Relaxed point defects in InSe (P63/mmc)

Each is one defect in a periodic cell, named by the atoms that it adds and removes. Nearby atoms may have rearranged, and its site needn't be the most stable one. Unless it was free, the lattice is the bulk crystal's, which may come from another functional.

Pd in place of one In atom (In27PdSe28, charge +1), relaxed in r2SCAN+rVV10:
56
Lattice="-8.0333 6.9571 0 -10.0416 -3.4785 0 -2.0083 3.4785 16.9305" pbc="T T T"
Se -14.121 1.227 1.514
Se -6.032 1.167 1.502
Se -11.953 4.599 1.501
Se -8.048 4.656 1.549
Se -7.864 -2.187 1.755
Se -10.07 0.903 1.757
Se -2.176 1.317 1.826
Pd -10.026 -1.426 2.464
In -12.107 2.296 2.833
In -8.017 2.287 2.816
In -5.78 -1.085 2.889
In -16.099 2.338 2.872
In -4.252 2.474 2.926
In -10.028 5.781 2.875
In -10.058 -1.167 5.141
In -7.98 2.346 5.605
In -12.126 2.363 5.615
In -6.039 5.765 5.646
In -4.124 2.402 5.688
In -10.06 5.738 5.651
In -13.957 5.851 5.654
Se -10.061 1.041 6.595
Se -1.952 1.239 6.624
Se -16.157 4.741 6.619
Se -8.049 4.628 6.941
Se -14.084 1.219 6.982
Se -6.049 1.164 6.985
Se -12.045 4.621 6.983
Se -12.025 2.301 10.034
Se -18.066 5.792 10.041
Se -8.035 2.312 10.068
Se -3.998 2.305 10.06
Se -14.06 5.783 10.059
Se -10.038 5.805 10.065
Se -6.025 5.806 10.053
In -10.043 1.14 11.333
In -6.022 1.148 11.322
In -14.052 1.163 11.302
In -16.076 4.64 11.341
In -12.049 4.617 11.31
In -8.032 4.639 11.323
In -10.024 8.123 11.337
In -10.046 1.151 14.118
In -16.062 4.635 14.129
In -12.052 4.607 14.101
In -8.027 4.636 14.121
In -4.01 4.646 14.093
In -14.044 8.101 14.115
In -10.036 8.117 14.134
Se -12.046 2.301 15.397
Se -8.02 2.309 15.37
Se -18.067 5.794 15.401
Se -14.03 5.782 15.39
Se -10.051 5.778 15.382
Se -6.011 5.787 15.385
Se -12.045 9.29 15.377

Pd in place of one In atom (In27PdSe28, charge -3), loosely relaxed in r2SCAN+rVV10:
56
Lattice="-8.0333 6.9571 0 -10.0416 -3.4785 0 -2.0083 3.4785 16.9305" pbc="T T T"
Se -10.035 1.321 0.944
Se -6.052 1.029 1.62
Se -14.103 1.154 1.662
Se -1.885 1.213 1.687
Se -12.052 4.381 1.729
Se -8.301 -2.182 1.766
Se -8.047 4.42 1.772
In -6.059 -1.352 2.805
Pd -10.118 -0.448 2.777
In -4.003 2.226 2.798
In -16.166 2.385 2.826
In -10.067 5.786 2.771
In -11.809 1.755 2.904
In -8.303 1.753 2.879
In -10.093 -0.977 5.315
In -8.119 2.306 5.64
In -4.023 2.343 5.587
In -16.086 2.389 5.607
In -14.093 5.795 5.594
In -10.081 5.862 5.572
In -11.998 2.359 5.657
Se -1.995 1.223 6.847
Se -16.164 4.722 6.845
Se -14.09 1.189 6.895
Se -6.038 1.176 6.885
Se -12.071 4.699 6.94
Se -8.07 4.671 6.874
Se -10.063 1.188 7.055
Se -12.029 2.347 10.05
Se -8.007 2.338 10.027
Se -3.988 2.339 10.011
Se -18.051 5.815 10.021
Se -6.008 5.817 10.002
Se -14.035 5.809 10.063
Se -10.024 5.815 10.06
In -14.052 1.179 11.3
In -10.019 1.174 11.298
In -5.997 1.193 11.303
In -16.066 4.642 11.305
In -12.031 4.656 11.348
In -7.999 4.655 11.307
In -10.022 8.154 11.306
In -10.016 1.152 14.093
In -16.058 4.628 14.097
In -12.016 4.627 14.143
In -7.969 4.643 14.097
In -3.969 4.614 14.1
In -14.031 8.126 14.093
In -10.01 8.135 14.096
Se -14.05 5.802 15.347
Se -9.973 5.81 15.345
Se -12.008 2.293 15.382
Se -8.001 2.317 15.366
Se -18.046 5.801 15.388
Se -5.964 5.792 15.381
Se -12.022 9.262 15.393

Pd in place of one In atom (In27PdSe28, charge -2, atomic moments summing to 0.7 μB), loosely relaxed in r2SCAN+rVV10:
56
Lattice="-8.0333 6.9571 0 -10.0416 -3.4785 0 -2.0083 3.4785 16.9305" pbc="T T T"
Se -8.058 -2.36 1.6
Se -14.036 1.118 1.585
Se -2.022 1.1 1.605
Se -6.09 1.187 1.569
Se -12.087 4.635 1.563
Se -8.021 4.649 1.589
Se -10.07 1.217 1.652
Pd -10.066 -1.106 2.515
In -6.098 -1.169 2.784
In -16.043 2.338 2.825
In -3.981 2.254 2.806
In -10.062 5.789 2.811
In -12.055 2.319 2.854
In -8.077 2.32 2.862
In -10.071 -1.1 5.102
In -16.074 2.335 5.606
In -12.065 2.337 5.635
In -8.05 2.33 5.641
In -4.027 2.315 5.586
In -14.083 5.805 5.57
In -10.062 5.801 5.596
Se -10.064 1.105 6.815
Se -1.954 1.204 6.76
Se -16.164 4.704 6.751
Se -14.085 1.154 6.906
Se -6.028 1.155 6.899
Se -12.086 4.667 6.909
Se -8.052 4.661 6.911
Se -18.06 5.795 10.049
Se -10.029 5.801 10.049
Se -12.027 2.315 10.054
Se -8.019 2.313 10.06
Se -3.995 2.316 10.063
Se -14.047 5.793 10.06
Se -6.004 5.803 10.053
In -10.03 1.15 11.335
In -14.043 1.162 11.331
In -6.011 1.157 11.335
In -16.062 4.64 11.338
In -12.037 4.638 11.328
In -8.021 4.642 11.321
In -10.023 8.114 11.336
In -10.03 1.158 14.128
In -16.05 4.637 14.129
In -12.033 4.631 14.121
In -8.016 4.636 14.114
In -3.996 4.636 14.125
In -14.04 8.109 14.127
In -10.026 8.107 14.127
Se -12.029 2.317 15.4
Se -8.014 2.318 15.387
Se -18.057 5.794 15.394
Se -14.031 5.788 15.395
Se -10.019 5.784 15.392
Se -6.003 5.79 15.388
Se -12.029 9.273 15.392

Pd in place of one In atom (In27PdSe28, atomic moments summing to 0.7 μB), relaxed in r2SCAN+rVV10:
56
Lattice="-8.0333 6.9571 0 -10.0416 -3.4785 0 -2.0083 3.4785 16.9305" pbc="T T T"
Se -14.1 1.192 1.529
Se -6.056 1.182 1.524
Se -11.986 4.615 1.518
Se -8.039 4.683 1.559
Se -7.88 -2.221 1.769
Se -10.071 0.985 1.813
Se -2.171 1.236 1.828
Pd -10.042 -1.407 2.503
In -12.107 2.319 2.832
In -8.036 2.332 2.816
In -5.827 -1.079 2.881
In -16.071 2.345 2.858
In -4.211 2.434 2.909
In -10.041 5.772 2.876
In -10.062 -1.186 5.128
In -12.131 2.367 5.61
In -7.983 2.359 5.598
In -10.058 5.728 5.647
In -13.97 5.846 5.645
In -6.038 5.757 5.632
In -4.111 2.391 5.672
Se -10.061 1.04 6.587
Se -1.952 1.225 6.639
Se -16.159 4.729 6.631
Se -14.085 1.207 6.979
Se -6.048 1.165 6.974
Se -12.053 4.626 6.988
Se -8.044 4.633 6.955
Se -12.023 2.307 10.042
Se -18.065 5.791 10.036
Se -8.034 2.312 10.055
Se -3.999 2.305 10.051
Se -14.056 5.784 10.057
Se -10.035 5.804 10.051
Se -6.02 5.802 10.051
In -10.035 1.14 11.331
In -14.048 1.158 11.305
In -6.022 1.153 11.321
In -16.073 4.638 11.335
In -12.041 4.628 11.317
In -8.033 4.637 11.322
In -10.024 8.12 11.333
In -10.039 1.156 14.117
In -16.058 4.631 14.121
In -12.041 4.616 14.108
In -8.028 4.633 14.111
In -4.006 4.639 14.096
In -14.047 8.109 14.111
In -10.035 8.112 14.121
Se -12.043 2.304 15.396
Se -8.02 2.312 15.378
Se -18.063 5.794 15.388
Se -14.036 5.785 15.38
Se -10.036 5.785 15.384
Se -6.01 5.785 15.379
Se -12.04 9.283 15.377

Mg in place of one In atom (In27MgSe28, charge +1), relaxed in r2SCAN+rVV10:
56
Lattice="-8.0333 6.9571 0 -10.0416 -3.4785 0 -2.0083 3.4785 16.9305" pbc="T T T"
Mg -10.045 -1.142 1.17
Se -2.165 1.089 1.493
Se -10.072 1.364 1.453
Se -15.92 4.558 1.46
Se -14.102 1.154 1.571
Se -6.05 1.196 1.582
Se -12.069 4.649 1.638
Se -8.033 4.643 1.582
In -6.069 -1.123 2.819
In -12.082 2.289 2.812
In -8.069 2.303 2.822
In -4.007 2.338 2.83
In -16.095 2.355 2.826
In -10.025 5.815 2.82
In -12.12 2.303 5.579
In -8.026 2.306 5.594
In -4.029 2.362 5.605
In -10.014 5.76 5.585
In -6.065 5.779 5.6
In -14.071 5.858 5.589
Se -12.077 4.642 6.829
Se -14.091 1.168 6.911
Se -6.042 1.189 6.897
Se -8.04 4.623 6.901
Se -2.201 1.039 7.018
Se -10.076 1.395 7.032
Se -15.886 4.531 7.04
In -10.048 -1.149 7.301
Se -8.005 2.325 10.048
Se -4.028 2.33 10.043
Se -14.019 5.824 10.034
Se -10.021 5.767 10.033
Se -5.998 5.768 10.04
Se -12.064 2.324 10.064
Se -18.062 5.807 10.114
In -6.022 1.165 11.345
In -10.031 1.263 11.335
In -15.967 4.592 11.299
In -12.042 4.646 11.323
In -8.011 4.645 11.329
In -4.009 4.623 11.349
In -10.117 8.063 11.306
In -9.96 1.132 14.119
In -16.047 4.627 14.078
In -8.02 4.644 14.1
In -4.063 4.594 14.125
In -12.042 4.713 14.106
In -14.043 8.117 14.121
In -10.026 8.116 14.085
Se -12.028 2.322 15.31
Se -18.052 5.772 15.345
Se -7.999 2.338 15.387
Se -14.068 5.795 15.376
Se -10.01 5.808 15.369
Se -6.02 5.812 15.377
Se -12.018 9.248 15.388

Mg in place of one In atom (In63MgSe64, charge -1), relaxed in r2SCAN+rVV10:
128
Lattice="16.0666 0 0 8.0333 13.9141 0 0 0 16.9305" pbc="T T T"
Se 2.049 1.137 1.51
Se 14 1.133 1.51
Se 16.061 4.696 1.51
Se 6.024 1.167 1.586
Se 10.028 1.165 1.586
Se 4.008 4.641 1.587
Se 8.027 4.64 1.582
Se 12.045 4.638 1.587
Se 6.018 8.121 1.581
Se 10.036 8.12 1.581
Se 14.045 8.12 1.586
Se 18.076 8.12 1.586
Se 8.027 11.601 1.588
Se 12.042 11.59 1.586
Se 16.06 11.596 1.582
Se 20.078 11.589 1.587
Mg 16.057 2.32 2.49
In 3.972 2.304 2.842
In 12.08 2.301 2.843
In 6.013 5.799 2.849
In 10.042 5.798 2.849
In 14.089 5.776 2.843
In 18.031 5.777 2.843
In 8.028 9.288 2.849
In 16.061 9.272 2.847
In 10.035 12.804 2.843
In 14.047 12.761 2.846
In 18.074 12.76 2.847
In 22.087 12.801 2.844
In 8.027 2.319 2.855
In 12.048 9.281 2.855
In 20.075 9.28 2.856
In 16.06 2.32 5.339
In 3.975 2.305 5.633
In 8.028 2.319 5.639
In 12.081 2.301 5.635
In 6.012 5.796 5.633
In 10.045 5.795 5.634
In 14.089 5.775 5.635
In 18.036 5.776 5.635
In 8.03 9.29 5.634
In 12.047 9.28 5.639
In 16.062 9.272 5.635
In 20.077 9.279 5.64
In 10.035 12.8 5.636
In 14.049 12.76 5.635
In 18.075 12.758 5.635
In 22.088 12.798 5.636
Se 1.964 1.187 6.894
Se 6.013 1.164 6.903
Se 10.04 1.163 6.904
Se 14.088 1.182 6.897
Se 4.008 4.639 6.896
Se 8.027 4.644 6.904
Se 12.049 4.636 6.895
Se 16.063 4.593 6.896
Se 6.024 8.118 6.904
Se 10.033 8.117 6.904
Se 14.053 8.111 6.903
Se 18.068 8.111 6.904
Se 8.028 11.604 6.896
Se 12.04 11.601 6.903
Se 16.06 11.596 6.901
Se 20.082 11.599 6.904
Se 4.015 2.318 10.03
Se 8.033 2.319 10.035
Se 12.051 2.318 10.031
Se 16.066 2.318 10.035
Se 6.026 5.798 10.033
Se 10.04 5.798 10.032
Se 14.059 5.796 10.03
Se 18.074 5.796 10.03
Se 8.033 9.274 10.033
Se 12.049 9.275 10.034
Se 16.066 9.276 10.036
Se 20.083 9.275 10.035
Se 10.041 12.755 10.03
Se 14.058 12.754 10.035
Se 18.075 12.754 10.035
Se 22.092 12.755 10.03
In 2.006 1.159 11.306
In 6.021 1.161 11.305
In 10.043 1.16 11.304
In 14.058 1.159 11.306
In 4.015 4.637 11.301
In 8.032 4.638 11.305
In 12.049 4.637 11.301
In 16.066 4.636 11.305
In 6.025 8.115 11.305
In 10.04 8.115 11.305
In 14.057 8.112 11.304
In 18.074 8.112 11.305
In 8.032 11.595 11.301
In 12.045 11.596 11.304
In 16.065 11.594 11.307
In 20.085 11.595 11.304
In 2.009 1.158 14.096
In 6.024 1.16 14.092
In 10.04 1.16 14.091
In 14.056 1.158 14.095
In 4.016 4.638 14.087
In 8.033 4.637 14.093
In 12.048 4.638 14.087
In 16.065 4.638 14.095
In 6.025 8.116 14.093
In 10.041 8.116 14.093
In 14.056 8.115 14.092
In 18.075 8.115 14.092
In 8.033 11.593 14.087
In 12.048 11.594 14.092
In 16.066 11.594 14.094
In 20.083 11.593 14.092
Se 4.019 2.323 15.361
Se 8.033 2.32 15.365
Se 12.047 2.323 15.36
Se 16.066 2.319 15.365
Se 6.025 5.798 15.364
Se 10.041 5.798 15.364
Se 14.054 5.798 15.361
Se 18.079 5.798 15.361
Se 8.033 9.276 15.364
Se 12.049 9.276 15.365
Se 16.066 9.275 15.365
Se 20.084 9.276 15.365
Se 10.04 12.75 15.362
Se 14.057 12.755 15.365
Se 18.076 12.755 15.365
Se 22.093 12.75 15.361

Mg in place of one In atom (In63MgSe64, atomic moments summing to 0.6 μB), relaxed in r2SCAN+rVV10:
128
Lattice="16.0666 0 0 8.0333 13.9141 0 0 0 16.9305" pbc="T T T"
Se 2.046 1.143 1.597
Se 13.994 1.135 1.594
Se 6.024 1.176 1.574
Se 10.025 1.17 1.575
Se 4.007 4.65 1.579
Se 8.019 4.647 1.576
Se 12.034 4.645 1.577
Se 16.056 4.707 1.598
Se 6.019 8.127 1.575
Se 10.031 8.122 1.576
Se 14.037 8.129 1.575
Se 18.07 8.129 1.576
Se 8.028 11.603 1.578
Se 12.04 11.597 1.574
Se 16.055 11.604 1.575
Se 20.073 11.59 1.575
Mg 16.051 2.328 2.436
In 4.017 2.332 2.846
In 8.027 2.328 2.849
In 12.032 2.326 2.849
In 6.016 5.81 2.848
In 10.028 5.805 2.848
In 14.039 5.814 2.846
In 8.028 9.284 2.848
In 12.038 9.287 2.848
In 16.055 9.281 2.84
In 20.076 9.281 2.849
In 10.04 12.759 2.848
In 14.046 12.769 2.84
In 18.07 12.762 2.84
In 22.08 12.75 2.846
In 18.07 5.815 2.852
In 16.054 2.325 5.511
In 4.05 2.342 5.63
In 8.024 2.323 5.636
In 12.002 2.333 5.632
In 6.016 5.804 5.637
In 10.033 5.803 5.636
In 14.019 5.834 5.63
In 18.093 5.83 5.635
In 8.027 9.283 5.636
In 12.044 9.285 5.635
In 16.058 9.281 5.629
In 20.074 9.281 5.636
In 10.044 12.722 5.631
In 22.075 12.719 5.629
In 14.05 12.762 5.628
In 18.069 12.759 5.629
Se 2 1.17 6.825
Se 14.048 1.162 6.832
Se 16.052 4.642 6.832
Se 6.027 1.156 6.922
Se 10.016 1.153 6.922
Se 8.023 4.643 6.908
Se 12.034 4.645 6.919
Se 4.012 4.651 6.924
Se 6.016 8.123 6.908
Se 10.034 8.123 6.907
Se 14.049 8.141 6.922
Se 18.062 8.139 6.921
Se 8.025 11.594 6.921
Se 12.057 11.596 6.921
Se 16.057 11.601 6.898
Se 20.059 11.593 6.921
Se 4.01 2.314 10.032
Se 8.033 2.318 10.035
Se 12.056 2.314 10.033
Se 16.067 2.318 10.033
Se 6.024 5.797 10.035
Se 10.042 5.797 10.035
Se 14.065 5.795 10.033
Se 18.068 5.794 10.033
Se 8.033 9.276 10.034
Se 12.05 9.276 10.034
Se 16.066 9.276 10.033
Se 20.083 9.276 10.035
Se 10.043 12.761 10.031
Se 14.058 12.754 10.033
Se 18.074 12.753 10.033
Se 22.091 12.761 10.032
In 2.004 1.16 11.312
In 6.022 1.157 11.305
In 10.041 1.158 11.305
In 14.06 1.16 11.312
In 4.013 4.636 11.302
In 8.032 4.637 11.307
In 12.05 4.637 11.302
In 16.065 4.633 11.312
In 6.024 8.116 11.307
In 10.04 8.116 11.307
In 14.057 8.117 11.305
In 18.072 8.116 11.305
In 8.032 11.597 11.302
In 12.049 11.595 11.305
In 16.065 11.595 11.307
In 20.081 11.595 11.305
In 2.01 1.157 14.102
In 6.022 1.16 14.094
In 10.042 1.159 14.094
In 14.056 1.157 14.102
In 4.015 4.637 14.092
In 8.033 4.637 14.093
In 12.049 4.637 14.093
In 16.065 4.639 14.102
In 6.024 8.115 14.093
In 10.041 8.115 14.093
In 14.057 8.114 14.094
In 18.074 8.113 14.094
In 8.033 11.594 14.092
In 12.047 11.594 14.094
In 16.066 11.594 14.094
In 20.084 11.594 14.094
Se 4.017 2.322 15.368
Se 8.034 2.318 15.363
Se 12.05 2.321 15.368
Se 16.067 2.318 15.373
Se 6.024 5.796 15.364
Se 10.043 5.796 15.365
Se 14.056 5.796 15.369
Se 18.078 5.795 15.368
Se 8.034 9.276 15.363
Se 12.05 9.275 15.364
Se 16.067 9.274 15.364
Se 20.083 9.274 15.364
Se 10.04 12.752 15.369
Se 14.058 12.754 15.364
Se 18.076 12.754 15.363
Se 22.095 12.751 15.367

Ge in place of one Se atom (GeIn28Se27, charge -2), relaxed in r2SCAN+rVV10:
56
Lattice="-8.0333 6.9571 0 -10.0416 -3.4785 0 -2.0083 3.4785 16.9305" pbc="T T T"
Se -8.052 -2.309 1.597
Se -14.074 1.163 1.569
Se -10.053 1.152 1.6
Se -6.034 1.156 1.577
Se -2.011 1.17 1.595
Se -12.069 4.641 1.581
Se -8.043 4.643 1.569
In -16.074 2.317 2.848
In -12.065 2.319 2.85
In -8.033 2.327 2.849
In -4.029 2.326 2.849
In -10.047 5.794 2.846
In -10.047 -1.159 2.89
In -6.031 -1.156 2.862
In -12.05 2.319 5.634
In -8.044 2.332 5.635
In -4.028 2.303 5.635
In -14.054 5.792 5.647
In -10.054 5.795 5.632
In -6.016 5.79 5.633
In -10.044 -1.167 5.681
Se -14.06 1.149 6.9
Se -2.03 1.147 6.917
Se -10.048 1.171 6.912
Se -6.046 1.161 6.905
Se -16.061 4.624 6.917
Se -12.052 4.63 6.913
Se -8.04 4.65 6.903
Ge -18.07 5.798 9.588
Se -4.035 2.295 10.076
Se -12.087 2.37 10.098
Se -8.014 2.361 10.106
Se -10.047 5.737 10.091
Se -13.99 5.823 10.081
Se -5.988 5.76 10.093
In -16.242 4.769 11.14
In -10.065 0.927 11.152
In -9.832 8.22 11.158
In -6.029 1.166 11.341
In -4.004 4.609 11.334
In -8.021 4.656 11.348
In -12.05 4.65 11.381
In -10.037 1.165 13.968
In -16.033 4.64 13.96
In -10.043 8.1 13.973
In -8.024 4.641 14.13
In -4.004 4.629 14.118
In -14.042 8.117 14.126
In -12.043 4.641 14.153
Se -18.056 5.788 15.296
Se -12.021 2.3 15.389
Se -8.037 2.306 15.379
Se -14.061 5.795 15.402
Se -10.022 5.812 15.403
Se -6 5.82 15.374
Se -12.016 9.264 15.389

Ge in place of one Se atom (GeIn28Se27, charge +4), relaxed in r2SCAN+rVV10:
56
Lattice="-8.0333 6.9571 0 -10.0416 -3.4785 0 -2.0083 3.4785 16.9305" pbc="T T T"
Se -8.047 -2.289 1.54
Se -2.036 1.185 1.532
Se -8.051 4.642 1.546
Se -14.036 1.166 1.556
Se -10.071 1.212 1.556
Se -6.045 1.177 1.597
Se -12.105 4.631 1.556
In -10.062 -1.127 2.75
In -16.062 2.332 2.741
In -10.078 5.81 2.736
In -6.052 -1.153 2.823
In -8.057 2.345 2.808
In -4.013 2.334 2.813
In -12.059 2.339 2.869
In -10.055 -1.108 5.515
In -15.956 2.305 5.508
In -10.136 5.769 5.504
In -8.059 2.145 5.606
In -4.101 2.378 5.61
In -13.962 5.831 5.625
In -12.036 2.316 5.663
Se -8.029 4.693 6.826
Se -1.982 1.135 6.853
Se -14.062 1.169 6.948
Se -16.106 4.626 6.852
Se -10.052 1.113 6.964
Se -6.029 1.168 6.963
Se -12.033 4.646 6.956
Ge -8.04 6.817 8.242
Se -12.005 2.355 9.99
Se -4.018 2.408 10
Se -8.052 2.452 10.006
Se -14.104 5.865 10.008
Se -9.995 5.951 10.1
Se -6.022 5.956 10.097
In -13.978 1.2 11.343
In -6.077 1.252 11.298
In -12.094 4.688 11.288
In -7.989 4.737 11.426
In -10.014 1.633 11.508
In -15.722 4.604 11.616
In -10.422 8.1 11.584
In -12.031 4.711 14.119
In -4.011 4.703 14.14
In -14.053 8.182 14.097
In -8.002 4.7 14.202
In -10.025 1.246 14.29
In -16.032 4.707 14.404
In -10.048 8.175 14.366
Se -12.071 2.413 15.404
Se -7.974 2.378 15.432
Se -4.063 2.409 15.427
Se -10.027 5.808 15.441
Se -13.969 5.911 15.434
Se -5.99 5.821 15.469
Se -18.069 5.889 15.488

Ge in place of one Se atom (GeIn28Se27, charge -1, atomic moments summing to 0.5 μB), relaxed in r2SCAN+rVV10:
56
Lattice="-8.0333 6.9571 0 -10.0416 -3.4785 0 -2.0083 3.4785 16.9305" pbc="T T T"
Se -8.047 -2.32 1.588
Se -14.074 1.166 1.604
Se -10.054 1.166 1.595
Se -6.041 1.163 1.603
Se -2.024 1.167 1.595
Se -12.066 4.643 1.604
Se -8.044 4.647 1.6
In -10.048 -1.157 2.857
In -6.042 -1.16 2.87
In -16.075 2.327 2.875
In -12.056 2.321 2.871
In -8.044 2.327 2.871
In -4.027 2.323 2.872
In -10.05 5.804 2.869
In -10.049 -1.161 5.646
In -12.053 2.318 5.656
In -8.036 2.323 5.657
In -4.024 2.32 5.658
In -14.067 5.797 5.656
In -10.046 5.803 5.655
In -6.031 5.8 5.662
Se -14.068 1.161 6.921
Se -10.047 1.157 6.925
Se -6.035 1.159 6.922
Se -2.017 1.164 6.929
Se -16.084 4.644 6.932
Se -12.058 4.64 6.915
Se -8.045 4.642 6.924
Se -4.071 2.295 10.018
Se -12.125 2.387 10.035
Se -7.989 2.395 10.044
Se -10.048 5.692 10.038
Se -5.964 5.724 10.037
Ge -18.058 5.8 9.997
Se -13.956 5.83 10.024
In -10.062 1.146 11.146
In -16.059 4.656 11.146
In -10.005 8.107 11.147
In -6.048 1.159 11.314
In -3.99 4.585 11.318
In -8.005 4.674 11.331
In -12.053 4.642 11.367
In -10.032 1.19 13.958
In -16.009 4.62 13.958
In -10.056 8.086 13.958
In -12.045 4.637 14.138
In -8.013 4.646 14.11
In -4.004 4.617 14.101
In -14.049 8.108 14.097
Se -18.053 5.787 15.208
Se -8.033 2.308 15.348
Se -12.022 2.291 15.36
Se -14.064 5.795 15.378
Se -10.018 5.813 15.37
Se -5.993 5.817 15.358
Se -12.018 9.245 15.355

Ge in place of one Se atom (GeIn28Se27, charge +1, atomic moments summing to 0.6 μB), loosely relaxed in r2SCAN+rVV10:
56
Lattice="-8.0333 6.9571 0 -10.0416 -3.4785 0 -2.0083 3.4785 16.9305" pbc="T T T"
Se -8.038 -2.249 1.596
Se -14.057 1.218 1.611
Se -10.053 1.244 1.593
Se -6.046 1.223 1.635
Se -2.033 1.224 1.584
Se -12.08 4.693 1.61
Se -8.042 4.685 1.59
In -10.054 -1.089 2.819
In -16.075 2.381 2.842
In -10.049 5.853 2.826
In -6.042 -1.103 2.893
In -12.052 2.38 2.89
In -8.051 2.39 2.886
In -4.017 2.381 2.873
In -10.05 -1.077 5.596
In -16.06 2.373 5.628
In -10.072 5.821 5.606
In -8.053 2.338 5.684
In -12.056 2.374 5.684
In -4.08 2.419 5.666
In -14.028 5.864 5.697
Se -2.016 1.202 6.884
Se -16.117 4.696 6.938
Se -8.047 4.721 6.933
Se -14.083 1.241 6.963
Se -10.059 1.186 6.959
Se -6.036 1.223 6.971
Se -12.041 4.694 6.971
Ge -8.167 7.034 8.833
Se -7.944 2.336 10.003
Se -3.88 2.351 9.995
Se -11.893 2.142 10.057
Se -14.142 5.714 10.053
Se -10.076 5.732 10.148
Se -6.146 6.03 10.263
In -9.669 8.275 11.141
In -5.899 1.133 11.225
In -9.805 0.964 11.332
In -13.99 1.138 11.313
In -12.191 4.455 11.316
In -16.455 5.12 11.331
In -8.056 4.539 11.44
In -14.029 8.136 14.022
In -9.957 8.197 13.981
In -10.008 1.186 14.144
In -16.129 4.719 14.104
In -12.055 4.655 14.094
In -4.042 4.687 14.113
In -8.035 4.621 14.2
Se -14.052 5.834 15.326
Se -10.059 5.874 15.302
Se -12.005 9.287 15.275
Se -12.05 2.347 15.362
Se -7.959 2.297 15.412
Se -6.022 5.863 15.367
Se -18.104 5.845 15.452

Ge in place of one Se atom (GeIn28Se27, charge +3, atomic moments summing to 0.5 μB), relaxed in r2SCAN+rVV10:
56
Lattice="-8.0333 6.9571 0 -10.0416 -3.4785 0 -2.0083 3.4785 16.9305" pbc="T T T"
Se -2.031 1.202 1.542
Se -8.035 -2.271 1.562
Se -14.04 1.183 1.583
Se -10.059 1.22 1.568
Se -6.038 1.191 1.605
Se -12.091 4.657 1.559
Se -8.046 4.664 1.569
In -10.055 -1.117 2.778
In -4.012 2.347 2.837
In -16.061 2.356 2.78
In -8.046 2.362 2.828
In -10.072 5.831 2.766
In -6.035 -1.135 2.855
In -12.049 2.362 2.868
In -15.977 2.342 5.548
In -10.124 5.803 5.541
In -10.046 -1.122 5.551
In -8.043 2.179 5.633
In -4.076 2.379 5.637
In -12.034 2.342 5.667
In -13.981 5.834 5.663
Se -8.031 4.694 6.843
Se -14.063 1.195 6.941
Se -1.991 1.163 6.869
Se -16.096 4.65 6.883
Se -10.053 1.127 6.953
Se -6.019 1.185 6.977
Se -12.024 4.659 6.973
Ge -8.06 6.731 8.445
Se -8.052 2.349 10.045
Se -3.906 2.407 10.047
Se -11.941 2.277 10.052
Se -14.189 5.79 10.08
Se -10.003 5.953 10.156
Se -6.144 6.018 10.228
In -14.013 1.23 11.314
In -5.967 1.207 11.261
In -12.146 4.619 11.301
In -9.966 1.09 11.392
In -8.078 4.599 11.449
In -16.354 4.982 11.436
In -9.856 8.374 11.413
In -14.036 8.175 14.05
In -12.026 4.707 14.097
In -4.033 4.719 14.108
In -10.01 1.184 14.234
In -8.029 4.66 14.21
In -16.084 4.727 14.252
In -9.987 8.204 14.256
Se -7.974 2.332 15.417
Se -12.047 2.39 15.35
Se -4.021 2.4 15.355
Se -10.042 5.848 15.401
Se -14.01 5.876 15.363
Se -6.011 5.857 15.407
Se -18.057 5.873 15.539
